Relaxed structures: P-62m TaN(11-20) on Fm-3m PbSe(100)

3 cells of TaN(11-20) on 4 of PbSe(100), with [1-100] along [011]; the film is strained by −0.3% and −3.4% in the plane and +1.8% along its normal. The learned potential PET-MAD placed the film on the substrate, for up to three pairs of terminations. DFT then relaxed up to 6 Å on each side of the interface, with the rest of the substrate held and the rest of the film rigid, and the same atoms of each slab alone.

The interface (45 N, 32 Pb, 32 Se and 45 Ta atoms), relaxed in r2SCAN+rVV10:
154
Lattice="8.6904 0 0 0 8.6904 0 0 0 50.4" pbc="T T F"
Pb 2.167 2.171 7.309
Pb 6.513 2.171 7.309
Se 4.343 4.338 7.288
Se 8.688 4.338 7.288
Pb 2.167 6.516 7.309
Pb 6.513 6.516 7.309
Se 4.343 8.683 7.288
Se 8.688 8.683 7.288
Pb 4.342 0 10.186
Pb 8.687 0 10.186
Se 2.168 2.169 10.193
Se 6.513 2.169 10.193
Pb 4.342 4.345 10.186
Pb 8.687 4.345 10.186
Se 2.168 6.514 10.193
Se 6.513 6.514 10.193
Se 0 0 13.395
Se 4.345 0 13.395
Pb 2.173 2.173 13.395
Pb 6.518 2.173 13.395
Se 0 4.345 13.395
Se 4.345 4.345 13.395
Pb 2.173 6.518 13.395
Pb 6.518 6.518 13.395
Pb 0 0 16.468
Pb 4.345 0 16.468
Se 2.173 2.173 16.468
Se 6.518 2.173 16.468
Pb 0 4.345 16.468
Pb 4.345 4.345 16.468
Se 2.173 6.518 16.468
Se 6.518 6.518 16.468
Se 0 0 19.54
Se 4.345 0 19.54
Pb 2.173 2.173 19.54
Pb 6.518 2.173 19.54
Se 0 4.345 19.54
Se 4.345 4.345 19.54
Pb 2.173 6.518 19.54
Pb 6.518 6.518 19.54
Pb 0 0 22.613
Pb 4.345 0 22.613
Se 2.173 2.173 22.613
Se 6.518 2.173 22.613
Pb 0 4.345 22.613
Pb 4.345 4.345 22.613
Se 2.173 6.518 22.613
Se 6.518 6.518 22.613
Pb 6.509 2.167 25.731
Pb 6.51 6.508 25.733
Se 4.349 8.683 25.665
Se 8.671 8.683 25.667
Pb 2.164 2.154 25.782
Se 4.332 4.338 25.774
Se 8.689 4.338 25.776
Pb 2.164 6.52 25.783
Se 2.162 2.144 28.639
Se 6.507 2.158 28.592
Se 2.163 6.527 28.644
Se 6.507 6.513 28.594
Pb 4.361 8.678 28.795
Pb 8.647 8.679 28.796
Pb 4.37 4.336 28.861
Pb 8.639 4.334 28.859
N 4.792 2.875 31.412
N 8.196 2.878 31.414
N 4.793 5.736 31.41
N 8.195 5.74 31.413
N 4.806 8.652 31.369
N 8.181 8.655 31.372
N 2.148 8.653 31.794
N 2.148 2.871 31.861
N 2.148 5.743 31.858
Ta 0.668 1.421 32.312
Ta 3.629 1.418 32.311
Ta 0.668 7.198 32.31
Ta 3.629 7.194 32.308
Ta 6.493 2.855 32.367
Ta 0.667 4.309 32.355
Ta 3.63 4.305 32.354
Ta 6.493 5.76 32.367
Ta 6.493 8.653 32.359
N 3.859 2.848 33.976
N 0.44 2.856 33.977
N 0.44 5.767 33.976
N 3.859 5.76 33.975
N 3.856 8.649 33.95
N 0.443 8.656 33.952
N 6.495 2.858 34.425
N 6.495 5.757 34.425
N 6.495 8.653 34.42
Ta 5.034 1.403 34.989
Ta 7.954 1.414 34.99
Ta 2.15 2.852 35.019
Ta 5.036 4.302 34.997
Ta 7.952 4.313 34.998
Ta 2.15 5.762 35.018
Ta 5.034 7.201 34.988
Ta 7.954 7.211 34.989
Ta 2.15 8.652 35.01
N 4.805 2.845 36.575
N 8.184 2.873 36.575
N 4.805 5.742 36.575
N 8.184 5.77 36.575
N 4.805 8.638 36.575
N 8.184 8.667 36.575
N 2.149 2.858 37.072
N 2.149 5.755 37.072
N 2.149 8.652 37.072
Ta 0.689 1.412 37.635
Ta 3.609 1.411 37.634
Ta 0.689 4.309 37.635
Ta 3.609 4.308 37.634
Ta 0.689 7.205 37.635
Ta 3.609 7.205 37.634
Ta 6.493 2.86 37.67
Ta 6.493 5.756 37.67
Ta 6.493 8.653 37.67
N 0.521 2.857 39.265
N 3.781 2.857 39.267
N 0.521 5.754 39.265
N 3.781 5.753 39.267
N 0.521 8.651 39.265
N 3.781 8.65 39.267
N 6.495 2.858 39.669
N 6.495 5.754 39.669
N 6.495 8.651 39.669
Ta 5.042 1.409 40.231
Ta 7.951 1.411 40.228
Ta 5.042 4.306 40.231
Ta 7.951 4.307 40.228
Ta 5.042 7.203 40.231
Ta 7.951 7.204 40.228
Ta 2.149 2.854 40.445
Ta 2.149 5.75 40.445
Ta 2.149 8.647 40.445
N 4.96 2.855 41.838
N 8.042 2.856 41.828
N 4.96 5.752 41.838
N 8.042 5.753 41.828
N 4.96 8.649 41.838
N 8.042 8.649 41.828
Ta 0.65 1.407 42.779
Ta 3.666 1.407 42.79
N 2.162 2.857 42.773
Ta 0.65 4.304 42.779
Ta 3.666 4.304 42.79
N 2.162 5.754 42.773
Ta 0.65 7.201 42.779
Ta 3.666 7.201 42.79
N 2.162 8.651 42.773
Ta 6.506 2.854 43.099
Ta 6.506 5.751 43.099
Ta 6.506 8.648 43.099

The strained slab of P-62m TaN(11-20) alone (45 N and 45 Ta atoms), relaxed in r2SCAN+rVV10:
90
Lattice="8.6904 0 0 0 8.6904 0 0 0 25.6" pbc="T T F"
N 4.821 2.856 6.979
N 8.163 2.859 6.979
N 4.821 5.753 6.979
N 8.163 5.756 6.979
N 4.821 8.649 6.979
N 8.163 8.653 6.979
N 2.147 2.858 7.377
N 2.147 5.754 7.377
N 2.147 8.651 7.377
Ta 0.65 1.411 7.843
Ta 3.644 1.407 7.843
Ta 0.649 4.308 7.843
Ta 3.644 4.304 7.843
Ta 0.65 7.205 7.843
Ta 3.644 7.201 7.843
Ta 6.492 2.858 7.941
Ta 6.492 5.754 7.941
Ta 6.492 8.651 7.941
N 0.451 2.861 9.522
N 3.843 2.854 9.522
N 0.451 5.758 9.522
N 3.843 5.75 9.522
N 3.843 8.647 9.522
N 0.451 8.655 9.522
N 6.492 2.858 10.004
N 6.492 5.754 10.004
N 6.492 8.651 10.004
Ta 5.027 1.403 10.555
Ta 7.957 1.415 10.555
Ta 2.147 2.857 10.585
Ta 5.027 4.3 10.555
Ta 7.957 4.311 10.555
Ta 2.147 5.754 10.585
Ta 5.027 7.197 10.555
Ta 7.957 7.208 10.555
Ta 2.147 8.651 10.585
N 4.803 2.843 12.138
N 8.182 2.872 12.138
N 4.803 5.74 12.138
N 8.182 5.769 12.138
N 4.803 8.637 12.138
N 8.182 8.665 12.138
N 2.147 2.857 12.634
N 2.147 5.753 12.634
N 2.147 8.65 12.634
Ta 0.687 1.41 13.197
Ta 3.607 1.409 13.197
Ta 6.491 2.858 13.233
Ta 0.687 4.307 13.197
Ta 3.607 4.306 13.197
Ta 6.491 5.755 13.233
Ta 0.687 7.204 13.197
Ta 3.607 7.203 13.197
Ta 6.491 8.652 13.233
N 0.519 2.855 14.828
N 3.78 2.855 14.829
N 0.519 5.752 14.828
N 3.78 5.752 14.829
N 0.519 8.649 14.828
N 3.78 8.649 14.829
N 6.493 2.856 15.232
N 6.493 5.753 15.232
N 6.493 8.649 15.232
Ta 5.04 1.408 15.794
Ta 7.949 1.409 15.791
Ta 5.04 4.304 15.794
Ta 7.949 4.306 15.791
Ta 5.04 7.201 15.794
Ta 7.949 7.203 15.791
Ta 2.147 2.852 16.007
Ta 2.147 5.749 16.007
Ta 2.147 8.646 16.007
N 4.958 2.854 17.401
N 8.04 2.854 17.391
N 4.958 5.75 17.401
N 8.04 5.751 17.391
N 4.958 8.647 17.401
N 8.04 8.648 17.391
Ta 0.648 1.406 18.342
N 2.16 2.856 18.336
Ta 0.648 4.303 18.342
N 2.16 5.753 18.336
Ta 0.648 7.199 18.342
N 2.16 8.649 18.336
Ta 3.663 1.406 18.352
Ta 3.663 4.303 18.352
Ta 3.663 7.199 18.352
Ta 6.504 2.852 18.662
Ta 6.504 5.749 18.662
Ta 6.504 8.646 18.662
